Relaxed structures from a DFT study of the L12 Al3Sc(111) / 8.1 S atoms per nm² / L12 Al3Sc(111) junction

They can include metastable forms and reference structures, such as a clean host or a free molecule. Learned potentials proposed many of the starting structures, and made any amorphous part.

The stack (Al90S7Sc30), relaxed in r2SCAN under constraints:
127
Lattice="10.0101 0 0 -5.005 8.669 0 0 0 38" pbc="T T F"
Al 1.668 0 6.5
Sc 6.673 0 6.5
Al -0.834 1.445 6.5
Al 4.171 1.445 6.5
Sc 1.668 2.89 6.5
Al 6.673 2.89 6.5
Al -0.834 4.335 6.5
Al 4.171 4.335 6.5
Sc -3.337 5.779 6.5
Al 1.668 5.779 6.5
Al -0.834 7.224 6.5
Al 4.171 7.224 6.5
Sc 3.337 0 8.859
Al 8.342 0 8.859
Al 0.834 1.445 8.859
Al 5.839 1.445 8.859
Sc -1.668 2.89 8.859
Al 3.337 2.89 8.859
Al 0.834 4.335 8.859
Al 5.839 4.335 8.859
Al -1.668 5.779 8.859
Sc 3.337 5.779 8.859
Al -4.171 7.224 8.859
Al 0.834 7.224 8.859
Al 2.511 1.439 11.218
Al 7.506 1.436 11.242
Al -0.005 2.881 11.243
Sc 5.023 2.9 11.248
Al -2.491 4.32 11.229
Al 2.505 4.332 11.232
Sc -0.002 5.761 11.239
Al 4.994 5.784 11.221
Al -2.498 7.234 11.206
Al 2.496 7.215 11.245
Al 0 8.667 11.222
Sc 4.988 8.668 11.251
Al 1.678 0.014 13.521
Al 4.183 1.435 13.541
Sc -3.338 5.785 13.549
Al -0.846 7.235 13.531
Sc 1.695 2.88 13.619
Al 4.152 4.352 13.591
Al 1.686 5.768 13.588
Al 4.177 7.234 13.646
Al -0.834 1.462 13.655
Al 6.704 2.875 13.662
Al -0.841 4.318 13.667
Sc 1.662 8.646 13.662
Sc 3.331 0.039 15.865
Al 0.834 1.378 15.925
Al 5.793 4.291 15.863
Al 0.801 4.361 15.941
Al -1.638 5.855 15.924
Al -4.077 7.265 15.889
Al 8.37 0.01 16.041
Al 5.741 1.468 15.99
Al 3.407 2.871 15.991
Sc 3.319 5.749 16.018
Al 0.74 7.14 15.988
Sc 8.323 2.877 16.135
S 7.249 4.736 17.673
S 4.442 7.309 17.679
S 7.178 1.268 17.897
S 0.269 2.892 17.867
S 3.346 4.094 18.146
S 3.189 0.623 18.348
S 1.029 6.713 18.368
Sc 2.092 2.474 19.85
Al 7.063 2.485 20.04
Al 2.105 5.34 19.996
Sc 2.148 8.277 20.025
Al 4.725 3.867 20.062
Al -0.399 3.963 20.068
Al -0.475 6.759 20.15
Al 4.713 6.861 20.061
Al -2.929 8.173 20.109
Al -0.326 0.946 20.209
Al 4.656 1.057 20.171
Sc -2.877 5.314 20.17
Al 1.306 1.036 22.412
Al 6.312 1.004 22.445
Sc -1.237 2.477 22.416
Al 3.75 2.473 22.366
Al 1.285 3.891 22.368
Sc 3.797 5.368 22.389
Al 1.288 6.791 22.394
Al 6.284 3.915 22.5
Al -1.219 5.339 22.509
Al -3.709 6.787 22.511
Sc -1.21 8.233 22.488
Al 3.788 8.252 22.462
Al 2.945 1.027 24.812
Al 7.963 1.012 24.806
Sc 5.442 2.447 24.792
Al 0.46 2.463 24.8
Al -2.054 3.908 24.822
Al 2.955 3.904 24.796
Sc 0.473 5.349 24.787
Al 5.46 5.344 24.822
Al -2.049 6.779 24.834
Al 2.965 6.797 24.801
Sc -4.545 8.244 24.822
Al 0.466 8.233 24.818
Al -0.379 1.011 27.184
Al 4.626 1.011 27.184
Sc 2.123 2.456 27.184
Al 7.129 2.456 27.184
Al -0.379 3.901 27.184
Al 4.626 3.901 27.184
Sc -2.882 5.345 27.184
Al 2.123 5.345 27.184
Al -0.379 6.79 27.184
Al 4.626 6.79 27.184
Al -2.882 8.235 27.184
Sc 2.123 8.235 27.184
Al 1.289 1.011 29.544
Al 6.294 1.011 29.544
Sc -1.213 2.456 29.544
Al 3.792 2.456 29.544
Al 1.289 3.901 29.544
Al 6.294 3.901 29.544
Al -1.213 5.345 29.544
Sc 3.792 5.345 29.544
Al -3.716 6.79 29.544
Al 1.289 6.79 29.544
Sc -1.213 8.235 29.544
Al 3.792 8.235 29.544

The stack (Al90S7Sc30), relaxed in r2SCAN under constraints:
127
Lattice="10.0101 0 0 -5.005 8.669 0 0 0 38" pbc="T T F"
Al 1.668 0 6.5
Sc 6.673 0 6.5
Al -0.834 1.445 6.5
Al 4.171 1.445 6.5
Sc 1.668 2.89 6.5
Al 6.673 2.89 6.5
Al -0.834 4.335 6.5
Al 4.171 4.335 6.5
Sc -3.337 5.779 6.5
Al 1.668 5.779 6.5
Al -0.834 7.224 6.5
Al 4.171 7.224 6.5
Sc 3.337 0 8.859
Al 8.342 0 8.859
Al 0.834 1.445 8.859
Al 5.839 1.445 8.859
Sc -1.668 2.89 8.859
Al 3.337 2.89 8.859
Al 0.834 4.335 8.859
Al 5.839 4.335 8.859
Al -1.668 5.779 8.859
Sc 3.337 5.779 8.859
Al -4.171 7.224 8.859
Al 0.834 7.224 8.859
Sc 0.02 0 11.237
Al 4.993 0 11.245
Al 2.511 1.439 11.232
Al 7.511 1.449 11.229
Al -0.009 2.889 11.229
Al 2.499 4.341 11.224
Al 7.504 4.326 11.225
Sc -0.012 5.779 11.246
Al 4.996 5.779 11.229
Al -2.494 7.23 11.232
Al 2.505 7.221 11.229
Sc 4.993 2.889 11.251
Al 1.69 5.799 13.549
Sc 6.686 0.004 13.617
Al 9.165 1.459 13.555
Sc 1.678 2.888 13.599
Al 6.697 2.873 13.555
Al -0.82 4.349 13.627
Al 4.182 4.324 13.629
Sc -3.328 5.779 13.597
Al -0.84 7.245 13.641
Al 4.16 7.215 13.557
Al 1.7 0 13.667
Al 4.169 1.428 13.654
Al 0.918 4.379 15.848
Al 0.723 1.373 15.882
Al 5.819 1.486 15.928
Al 5.918 4.291 15.857
Al 0.805 7.174 15.887
Al 5.735 7.296 15.873
Al 8.399 0.002 15.955
Sc 8.332 2.86 15.997
Sc 3.327 5.817 15.992
Al 3.319 2.879 16.064
Al -1.68 5.795 16.062
Sc 3.336 0.006 16.192
S 4.46 4.222 17.632
S -0.521 4.468 17.624
S 2.039 1.709 17.809
S -2.941 6.961 17.78
S 4.979 0.081 18.237
S 7.873 1.762 18.32
S 2.882 7.033 18.272
Sc 6.907 0.052 19.942
Al 4.456 4.332 20.044
Al -0.556 4.463 20.039
Al 1.786 0.064 20.058
Al -0.556 1.503 20.1
Al 4.419 1.575 20.099
Sc 1.91 2.911 20.098
Al 6.875 3.025 20.103
Al 1.867 5.772 20.093
Sc -3.093 5.886 20.117
Al -0.587 7.214 20.097
Al 4.456 7.289 20.083
Sc 3.542 0.061 22.407
Al 8.565 0.063 22.373
Al 6.085 1.501 22.375
Sc 3.587 5.82 22.442
Al 1.08 7.291 22.379
Al 1.066 1.518 22.474
Al 3.563 2.943 22.479
Sc -1.418 2.977 22.451
Al 1.091 4.379 22.479
Al 6.096 4.416 22.486
Al -1.44 5.853 22.485
Al -3.942 7.278 22.481
Sc 0.219 0.064 24.799
Al 5.239 0.061 24.802
Al 2.733 1.509 24.813
Al 7.741 1.505 24.804
Sc 5.25 2.941 24.801
Al 0.242 2.954 24.826
Al -2.265 4.408 24.823
Al 2.741 4.385 24.819
Al 5.246 5.84 24.825
Sc 0.245 5.851 24.803
Al -2.272 7.285 24.815
Al 2.736 7.286 24.804
Al 1.906 0.062 27.183
Sc 6.911 0.062 27.183
Al -0.596 1.507 27.183
Al 4.409 1.507 27.183
Sc 1.906 2.952 27.183
Al 6.911 2.952 27.183
Al -0.596 4.397 27.183
Al 4.409 4.397 27.183
Sc -3.099 5.842 27.183
Al 1.906 5.842 27.183
Al -0.596 7.286 27.183
Al 4.409 7.286 27.183
Sc 3.575 0.062 29.543
Al 8.58 0.062 29.543
Al 1.072 1.507 29.543
Al 6.077 1.507 29.543
Sc -1.431 2.952 29.543
Al 3.575 2.952 29.543
Al 1.072 4.397 29.543
Al 6.077 4.397 29.543
Al -1.431 5.842 29.543
Sc 3.575 5.842 29.543
Al -3.933 7.286 29.543
Al 1.072 7.286 29.543

The stack (Al90S7Sc30), relaxed in r2SCAN under constraints:
127
Lattice="10.0101 0 0 -5.005 8.669 0 0 0 38" pbc="T T F"
Al 1.668 0 6.5
Sc 6.673 0 6.5
Al -0.834 1.445 6.5
Al 4.171 1.445 6.5
Sc 1.668 2.89 6.5
Al 6.673 2.89 6.5
Al -0.834 4.335 6.5
Al 4.171 4.335 6.5
Sc -3.337 5.779 6.5
Al 1.668 5.779 6.5
Al -0.834 7.224 6.5
Al 4.171 7.224 6.5
Sc 3.337 0 8.859
Al 8.342 0 8.859
Al 0.834 1.445 8.859
Al 5.839 1.445 8.859
Sc -1.668 2.89 8.859
Al 3.337 2.89 8.859
Al 0.834 4.335 8.859
Al 5.839 4.335 8.859
Al -1.668 5.779 8.859
Sc 3.337 5.779 8.859
Al -4.171 7.224 8.859
Al 0.834 7.224 8.859
Al 5.006 0.003 11.237
Al 2.512 1.443 11.246
Al 7.512 1.435 11.242
Al 0.003 2.884 11.245
Sc 5.018 2.893 11.233
Al 2.496 4.328 11.232
Al 7.519 4.31 11.213
Sc -0.014 5.771 11.243
Al 4.986 5.781 11.207
Al -2.498 7.237 11.204
Al 2.496 7.22 11.237
Sc 0.001 0.002 11.266
Al 1.694 5.769 13.546
Sc 6.663 5.768 13.498
Al 1.684 0.024 13.612
Al 4.176 1.433 13.57
Al -0.841 1.472 13.637
Al 6.689 2.873 13.633
Al -0.842 4.324 13.649
Al 4.147 4.334 13.555
Al -0.842 7.241 13.579
Al 4.176 7.232 13.617
Sc 1.68 2.891 13.673
Sc 1.671 8.651 13.668
Al 5.768 4.285 15.803
Al -1.658 5.821 15.844
Al -4.078 7.184 15.815
Al 8.368 0.027 16.015
Al 0.819 1.382 16.008
Al 5.771 1.519 15.974
Al 3.422 2.88 16.018
Al 0.795 4.427 15.987
Sc 3.311 5.752 15.956
Al 0.813 7.104 15.958
Sc -1.607 8.666 16.005
Sc 8.326 2.91 16.103
S 7.14 4.824 17.627
S 4.442 7.311 17.592
S 7.288 1.391 17.885
S 0.048 3.26 17.92
S 2.153 0.824 17.985
S -0.059 7.93 18.041
S 3.085 4.24 18.1
Sc 1.792 2.607 19.787
Sc 1.766 8.394 19.836
Al 6.748 2.622 19.974
Al 4.413 3.975 20.012
Al -0.689 4.15 19.986
Al -0.713 6.824 20.007
Al 4.336 6.985 20.002
Al -3.265 8.319 20.021
Al 9.321 1.064 20.14
Al 4.318 1.191 20.087
Al 1.807 5.523 20.055
Sc 6.816 5.458 20.075
Al 0.985 1.185 22.322
Al 5.968 1.158 22.332
Al 3.445 2.603 22.327
Sc 8.464 2.631 22.332
Al 0.99 4.048 22.287
Al 0.981 6.957 22.332
Al 5.977 4.048 22.421
Al -1.548 5.496 22.421
Sc 3.5 5.493 22.369
Al 5.973 6.936 22.408
Sc -1.542 8.367 22.358
Al 3.425 8.393 22.361
Al 2.632 1.165 24.724
Al 7.635 1.157 24.718
Al 0.138 2.609 24.718
Sc 5.131 2.603 24.726
Al 2.633 4.041 24.719
Al 7.641 4.054 24.741
Sc 0.148 5.495 24.714
Al 5.147 5.496 24.746
Al -2.37 6.932 24.743
Al 2.637 6.947 24.73
Al 0.145 8.385 24.722
Sc 5.137 8.395 24.724
Al 4.306 1.162 27.101
Al 9.311 1.162 27.101
Sc 1.803 2.607 27.101
Al 6.808 2.607 27.101
Al -0.699 4.052 27.101
Al 4.306 4.052 27.101
Al 1.803 5.496 27.101
Sc 6.808 5.496 27.101
Al -0.699 6.941 27.101
Al 4.306 6.941 27.101
Al -3.202 8.386 27.101
Sc 1.803 8.386 27.101
Al 0.969 1.162 29.46
Al 5.974 1.162 29.46
Al 3.472 2.607 29.46
Sc 8.477 2.607 29.46
Al 0.969 4.052 29.46
Al 5.974 4.052 29.46
Al -1.533 5.496 29.46
Sc 3.472 5.496 29.46
Al 0.969 6.941 29.46
Al 5.974 6.941 29.46
Sc -1.533 8.386 29.46
Al 3.472 8.386 29.46

The stack (Al90S7Sc30), relaxed in r2SCAN under constraints:
127
Lattice="10.0101 0 0 -5.005 8.669 0 0 0 38" pbc="T T F"
Al 1.668 0 6.5
Sc 6.673 0 6.5
Al -0.834 1.445 6.5
Al 4.171 1.445 6.5
Sc 1.668 2.89 6.5
Al 6.673 2.89 6.5
Al -0.834 4.335 6.5
Al 4.171 4.335 6.5
Sc -3.337 5.779 6.5
Al 1.668 5.779 6.5
Al -0.834 7.224 6.5
Al 4.171 7.224 6.5
Sc 3.337 0 8.859
Al 8.342 0 8.859
Al 0.834 1.445 8.859
Al 5.839 1.445 8.859
Sc -1.668 2.89 8.859
Al 3.337 2.89 8.859
Al 0.834 4.335 8.859
Al 5.839 4.335 8.859
Al -1.668 5.779 8.859
Sc 3.337 5.779 8.859
Al -4.171 7.224 8.859
Al 0.834 7.224 8.859
Sc 0.01 0 11.229
Al 5.015 0.003 11.24
Al 2.511 1.44 11.243
Al 7.517 1.444 11.239
Al 0.003 2.889 11.227
Al 2.508 4.344 11.225
Al 7.512 4.323 11.226
Sc -0.01 5.79 11.248
Al 5.003 5.774 11.21
Al -2.494 7.237 11.23
Al 2.509 7.22 11.226
Sc 5.012 2.875 11.255
Al 4.147 4.33 13.548
Al 4.173 7.209 13.537
Al 1.689 -0.001 13.634
Sc 6.699 0.006 13.646
Al -0.832 1.458 13.577
Sc 1.655 2.905 13.617
Al 6.666 2.884 13.636
Al -0.828 4.314 13.58
Al 1.688 5.784 13.558
Sc 6.672 5.769 13.572
Al 4.156 1.446 13.659
Al -0.824 7.252 13.66
Al -1.562 5.756 15.835
Al 0.804 1.386 15.903
Al 5.771 4.363 15.886
Sc 3.374 5.773 15.909
Al 5.795 7.261 15.916
Al 5.801 1.459 16.038
Sc -1.622 2.884 16.002
Al 3.338 2.951 15.968
Al 0.897 7.107 15.998
Al 3.443 8.636 15.981
Sc 3.336 0.018 16.106
Al 0.881 4.415 16.078
S -2.603 6.821 17.646
S 6.472 3.055 17.65
S 0.227 8.478 17.786
S 2.386 1.582 18.029
S -0.285 3.558 18.099
S 4.404 5.718 18.282
S 8.408 0.313 18.372
Sc 1.44 3.11 19.916
Sc 6.436 6.016 19.9
Sc 6.437 0.198 20.014
Al -1.049 4.669 20.042
Al -1.015 7.377 19.993
Al 3.956 7.389 19.969
Al 1.419 0.215 20.054
Al 3.986 1.724 20.055
Al 8.999 1.727 20.073
Al 6.378 3.095 20.066
Al 3.931 4.433 20.137
Al 1.385 6.005 20.179
Sc 3.123 0.202 22.358
Al 8.132 0.218 22.364
Al 5.622 1.639 22.426
Al 0.622 1.653 22.372
Al 3.067 3.086 22.408
Sc 8.101 3.105 22.376
Al 0.598 4.538 22.377
Al 5.606 4.566 22.362
Al -1.939 5.997 22.393
Sc 3.106 6.005 22.426
Al 0.607 7.439 22.411
Al 5.613 7.435 22.374
Sc 9.77 0.211 24.734
Al 2.26 1.661 24.749
Sc 4.77 3.11 24.747
Al 4.769 0.212 24.76
Al 7.267 1.652 24.753
Al -0.235 3.097 24.761
Al 2.26 4.538 24.769
Al 7.268 4.554 24.764
Sc -0.243 5.983 24.756
Al 4.783 5.995 24.762
Al -2.745 7.429 24.752
Al 2.257 7.443 24.765
Al 1.432 0.21 27.131
Sc 6.438 0.21 27.131
Al 3.935 1.654 27.131
Al 8.94 1.654 27.131
Sc 1.432 3.099 27.131
Al 6.438 3.099 27.131
Al -1.07 4.544 27.131
Al 3.935 4.544 27.131
Al 1.432 5.989 27.131
Sc 6.438 5.989 27.131
Al -1.07 7.434 27.131
Al 3.935 7.434 27.131
Sc 3.101 0.21 29.49
Al 8.106 0.21 29.49
Al 0.598 1.654 29.49
Al 5.603 1.654 29.49
Al 3.101 3.099 29.49
Sc 8.106 3.099 29.49
Al 0.598 4.544 29.49
Al 5.603 4.544 29.49
Al -1.904 5.989 29.49
Sc 3.101 5.989 29.49
Al 0.598 7.434 29.49
Al 5.603 7.434 29.49

The stack (Al90S7Sc30), relaxed in r2SCAN under constraints:
127
Lattice="10.0101 0 0 -5.005 8.669 0 0 0 38" pbc="T T F"
Al 1.668 0 6.5
Sc 6.673 0 6.5
Al -0.834 1.445 6.5
Al 4.171 1.445 6.5
Sc 1.668 2.89 6.5
Al 6.673 2.89 6.5
Al -0.834 4.335 6.5
Al 4.171 4.335 6.5
Sc -3.337 5.779 6.5
Al 1.668 5.779 6.5
Al -0.834 7.224 6.5
Al 4.171 7.224 6.5
Sc 3.337 0 8.859
Al 8.342 0 8.859
Al 0.834 1.445 8.859
Al 5.839 1.445 8.859
Sc -1.668 2.89 8.859
Al 3.337 2.89 8.859
Al 0.834 4.335 8.859
Al 5.839 4.335 8.859
Al -1.668 5.779 8.859
Sc 3.337 5.779 8.859
Al -4.171 7.224 8.859
Al 0.834 7.224 8.859
Al 2.509 1.442 11.231
Al 7.508 1.446 11.228
Al -0.012 2.889 11.24
Sc 5.011 2.882 11.239
Al -2.494 4.32 11.237
Al 2.504 4.34 11.228
Al 4.993 5.781 11.225
Al -2.501 7.226 11.221
Al 2.505 7.215 11.228
Al -0.008 8.667 11.228
Sc 10.003 0.007 11.259
Sc -0.005 5.778 11.251
Al 4.16 4.376 13.533
Al -3.27 8.665 13.542
Sc 6.671 0.005 13.604
Al 4.177 1.464 13.621
Al 9.163 1.461 13.645
Sc 1.663 2.899 13.614
Al 6.691 2.893 13.618
Al -0.852 4.311 13.634
Al 1.7 5.782 13.576
Sc 6.675 5.773 13.586
Al -0.822 7.225 13.619
Al 4.188 7.244 13.639
Al 0.812 1.303 15.856
Al 5.791 1.514 15.947
Al 3.357 2.956 15.882
Al 5.758 4.28 15.868
Al -1.631 5.78 15.941
Al 0.862 7.164 15.914
Al -4.075 7.251 15.924
Al 0.815 4.379 15.976
Sc 3.352 5.792 16.002
Al 3.35 8.635 15.993
Sc -1.619 8.659 16.018
Sc 8.308 2.864 16.132
S 3.9 1.758 17.816
S 0.253 2.534 17.776
S 7.296 4.643 17.89
S 4.559 7.291 17.855
S 7.276 1.219 17.952
S -0.42 7.256 18.026
S 2.349 4.71 18.099
Sc -1.564 3.04 19.659
Sc 3.46 0.197 19.84
Al 3.461 3.135 19.819
Al -1.525 5.945 19.823
Al 8.465 0.172 19.928
Al 0.934 1.553 19.901
Al 5.867 4.448 19.938
Sc 3.492 6.018 19.895
Al -4.017 7.495 19.861
Al 5.894 1.697 19.979
Al 0.89 4.642 19.974
Al 0.999 7.448 19.984
Al 4.263 1.646 22.245
Al -0.737 1.662 22.197
Sc 1.769 3.086 22.209
Al 6.801 3.097 22.215
Al -0.764 4.498 22.244
Sc -3.235 5.98 22.204
Al -0.719 7.412 22.21
Al 4.286 7.439 22.24
Al 1.818 0.196 22.282
Sc 6.776 0.215 22.298
Al 4.262 4.552 22.281
Al 1.791 5.979 22.266
Sc 0.091 0.206 24.597
Al 5.09 0.2 24.624
Al 2.601 1.642 24.61
Al 7.615 1.663 24.622
Al 0.092 3.091 24.604
Sc 5.106 3.082 24.603
Al -2.399 4.53 24.602
Al 2.605 4.541 24.608
Sc 0.095 5.981 24.59
Al 5.102 5.978 24.613
Al -2.405 7.426 24.607
Al 2.605 7.419 24.637
Sc 3.433 0.198 26.985
Al 8.438 0.198 26.985
Al 0.931 1.643 26.985
Al 5.936 1.643 26.985
Sc -1.572 3.088 26.985
Al 3.433 3.088 26.985
Al 0.931 4.533 26.985
Al 5.936 4.533 26.985
Al -1.572 5.978 26.985
Sc 3.433 5.978 26.985
Al -4.074 7.422 26.985
Al 0.931 7.422 26.985
Al 1.765 0.198 29.345
Sc 6.77 0.198 29.345
Al -0.738 1.643 29.345
Al 4.267 1.643 29.345
Sc 1.765 3.088 29.345
Al 6.77 3.088 29.345
Al -0.738 4.533 29.345
Al 4.267 4.533 29.345
Sc -3.24 5.978 29.345
Al 1.765 5.978 29.345
Al -0.738 7.422 29.345
Al 4.267 7.422 29.345

The stack (Al90S7Sc30), relaxed in r2SCAN under constraints:
127
Lattice="10.0101 0 0 -5.005 8.669 0 0 0 38" pbc="T T F"
Al 1.668 0 6.5
Sc 6.673 0 6.5
Al -0.834 1.445 6.5
Al 4.171 1.445 6.5
Sc 1.668 2.89 6.5
Al 6.673 2.89 6.5
Al -0.834 4.335 6.5
Al 4.171 4.335 6.5
Sc -3.337 5.779 6.5
Al 1.668 5.779 6.5
Al -0.834 7.224 6.5
Al 4.171 7.224 6.5
Sc 3.337 0 8.859
Al 8.342 0 8.859
Al 0.834 1.445 8.859
Al 5.839 1.445 8.859
Sc -1.668 2.89 8.859
Al 3.337 2.89 8.859
Al 0.834 4.335 8.859
Al 5.839 4.335 8.859
Al -1.668 5.779 8.859
Sc 3.337 5.779 8.859
Al -4.171 7.224 8.859
Al 0.834 7.224 8.859
Sc 0.009 0.008 11.243
Al 5 0.004 11.236
Al 2.51 1.44 11.234
Al 7.51 1.455 11.238
Al -0.006 2.889 11.23
Sc 5 2.901 11.237
Al 2.503 4.339 11.227
Al 7.51 4.325 11.234
Sc -0.009 5.775 11.243
Al 5.005 5.782 11.225
Al -2.496 7.232 11.231
Al 2.504 7.223 11.225
Al 1.683 5.776 13.55
Al 4.17 7.212 13.55
Al 1.701 0.015 13.627
Al 4.176 1.432 13.585
Al 9.161 1.451 13.608
Sc 1.677 2.903 13.615
Al 6.684 2.878 13.584
Al -0.861 4.314 13.628
Al 4.195 4.294 13.611
Sc 6.661 5.782 13.614
Al -0.831 7.241 13.608
Sc 1.68 8.652 13.626
Al 5.798 1.516 15.815
Al 0.781 1.375 15.909
Al 0.815 4.392 15.936
Al -1.582 5.792 15.91
Sc 3.344 5.766 15.864
Al 5.802 7.27 15.936
Al 3.337 2.829 16.026
Al 5.892 4.304 16.026
Al 0.88 7.147 16.028
Al 3.38 8.592 16.029
Sc 8.33 2.826 16.059
Sc -1.607 8.648 16.057
S 4.204 4.279 17.658
S 2.237 1.446 17.768
S -2.371 4.567 17.768
S 7.994 1.234 18.12
S -0.062 8.139 18.118
S 0.891 4.385 18.387
S 5.762 7.199 18.386
Sc 1.779 8.473 19.919
Sc 1.811 2.645 20.025
Al -0.74 4.153 20.043
Sc 6.811 5.533 20.025
Al -3.229 8.494 20.041
Al -0.652 1.173 20.11
Al 4.33 1.272 20.114
Al 6.742 2.663 20.113
Al 4.375 3.979 20.066
Al 1.841 5.64 20.083
Al -0.695 6.93 20.108
Al 4.201 7.003 20.084
Al 5.964 1.224 22.414
Sc -1.528 2.682 22.396
Al 0.964 4.137 22.374
Sc 3.488 5.51 22.428
Al 0.967 7.023 22.384
Al 5.94 7.011 22.373
Sc -1.565 8.44 22.395
Al 3.439 8.45 22.384
Al 0.966 1.247 22.462
Al 3.456 2.644 22.462
Al 5.988 4.106 22.462
Al -1.567 5.564 22.461
Al 2.623 1.219 24.792
Al 7.623 1.211 24.776
Al 0.134 2.666 24.787
Sc 5.13 2.668 24.809
Al -2.373 4.115 24.791
Al 2.624 4.096 24.791
Sc 0.137 5.56 24.759
Al 5.144 5.552 24.794
Al -2.382 6.992 24.786
Al 2.628 7.001 24.792
Al 0.136 8.449 24.779
Sc 5.121 8.439 24.759
Al 4.295 1.226 27.16
Al 9.3 1.226 27.16
Sc 1.792 2.671 27.16
Al 6.797 2.671 27.16
Al -0.71 4.116 27.16
Al 4.295 4.116 27.16
Al 1.792 5.561 27.16
Sc 6.797 5.561 27.16
Al -0.71 7.005 27.16
Al 4.295 7.005 27.16
Al -3.213 8.45 27.16
Sc 1.792 8.45 27.16
Al 0.958 1.226 29.519
Al 5.963 1.226 29.519
Al 3.461 2.671 29.519
Sc 8.466 2.671 29.519
Al 0.958 4.116 29.519
Al 5.963 4.116 29.519
Al -1.544 5.561 29.519
Sc 3.461 5.561 29.519
Al 0.958 7.005 29.519
Al 5.963 7.005 29.519
Sc -1.544 8.45 29.519
Al 3.461 8.45 29.519

The stack (Al90S7Sc30), relaxed in r2SCAN under constraints:
127
Lattice="10.0101 0 0 -5.005 8.669 0 0 0 38" pbc="T T F"
Al 1.668 0 6.5
Sc 6.673 0 6.5
Al -0.834 1.445 6.5
Al 4.171 1.445 6.5
Sc 1.668 2.89 6.5
Al 6.673 2.89 6.5
Al -0.834 4.335 6.5
Al 4.171 4.335 6.5
Sc -3.337 5.779 6.5
Al 1.668 5.779 6.5
Al -0.834 7.224 6.5
Al 4.171 7.224 6.5
Sc 3.337 0 8.859
Al 8.342 0 8.859
Al 0.834 1.445 8.859
Al 5.839 1.445 8.859
Sc -1.668 2.89 8.859
Al 3.337 2.89 8.859
Al 0.834 4.335 8.859
Al 5.839 4.335 8.859
Al -1.668 5.779 8.859
Sc 3.337 5.779 8.859
Al -4.171 7.224 8.859
Al 0.834 7.224 8.859
Sc 0.004 0 11.245
Al 4.987 0 11.231
Al 2.506 1.443 11.226
Al 7.511 1.446 11.226
Al -0.018 2.889 11.231
Sc 5.009 2.89 11.245
Al 2.504 4.337 11.224
Al 7.505 4.333 11.224
Al 4.992 5.779 11.231
Al -2.505 7.225 11.224
Al 2.504 7.222 11.224
Sc -0.004 5.779 11.258
Sc 6.649 0.004 13.574
Al 9.153 1.438 13.626
Al 4.148 1.452 13.626
Sc 1.644 2.886 13.575
Al 6.69 2.891 13.586
Al -0.855 4.319 13.632
Al 4.154 4.336 13.622
Al 1.698 5.779 13.571
Sc 6.666 5.779 13.59
Al -0.855 7.24 13.632
Al 4.154 7.223 13.622
Al -3.32 8.668 13.586
Al 3.329 2.894 15.877
Al 5.772 4.26 15.945
Al 0.783 4.404 15.919
Al -1.682 5.779 15.943
Al 0.783 7.154 15.919
Al 5.772 7.298 15.944
Al 3.329 8.665 15.877
Al 0.769 1.377 16.006
Al 5.774 1.513 16.005
Sc 3.267 0.022 16.054
Sc 8.272 2.868 16.054
Sc 3.277 5.779 16.052
S 5.249 5.78 17.645
S 0.232 2.946 17.666
S 0.232 8.613 17.666
S 1.907 0.148 18.282
S 6.912 2.743 18.281
S -1.523 5.78 18.377
S 2.06 5.78 18.367
Al 7.775 1.341 20.038
Al 2.77 1.55 20.038
Al -2.303 4.331 20.04
Al -2.303 7.229 20.041
Sc 0.266 0 20.149
Al 5.292 0.025 20.087
Al 0.287 2.867 20.088
Sc 5.271 2.892 20.149
Al 2.776 4.245 20.051
Sc 0.267 5.78 20.108
Al 5.257 5.78 20.072
Al 2.776 7.315 20.051
Sc 3.62 0.003 22.414
Sc -1.385 2.888 22.414
Al 1.129 4.335 22.447
Al -1.386 5.78 22.441
Sc 3.619 5.78 22.436
Al 1.129 7.225 22.447
Al 8.657 0.004 22.52
Al 6.141 1.437 22.452
Al 1.136 1.455 22.452
Al 3.652 2.888 22.52
Al 6.119 4.337 22.466
Al -3.891 7.223 22.467
Al 1.942 0.002 24.821
Al -0.549 1.445 24.831
Al 4.456 1.446 24.831
Sc 1.947 2.892 24.824
Al 6.947 2.889 24.821
Al -0.552 4.334 24.821
Al 4.459 4.333 24.832
Sc -3.046 5.78 24.8
Al 1.942 5.78 24.818
Al -0.551 7.226 24.821
Al 4.459 7.227 24.832
Sc 1.947 8.668 24.824
Sc 0.282 0.001 27.198
Al 5.287 0.001 27.198
Al 2.784 1.446 27.198
Al 7.789 1.446 27.198
Al 0.282 2.89 27.198
Sc 5.287 2.89 27.198
Al -2.221 4.335 27.198
Al 2.784 4.335 27.198
Sc 0.282 5.78 27.198
Al 5.287 5.78 27.198
Al -2.221 7.225 27.198
Al 2.784 7.225 27.198
Sc 3.619 0.001 29.557
Al 8.624 0.001 29.557
Al 1.116 1.446 29.557
Al 6.121 1.446 29.557
Sc -1.386 2.89 29.557
Al 3.619 2.89 29.557
Al 1.116 4.335 29.557
Al 6.121 4.335 29.557
Al -1.386 5.78 29.557
Sc 3.619 5.78 29.557
Al -3.889 7.225 29.557
Al 1.116 7.225 29.557
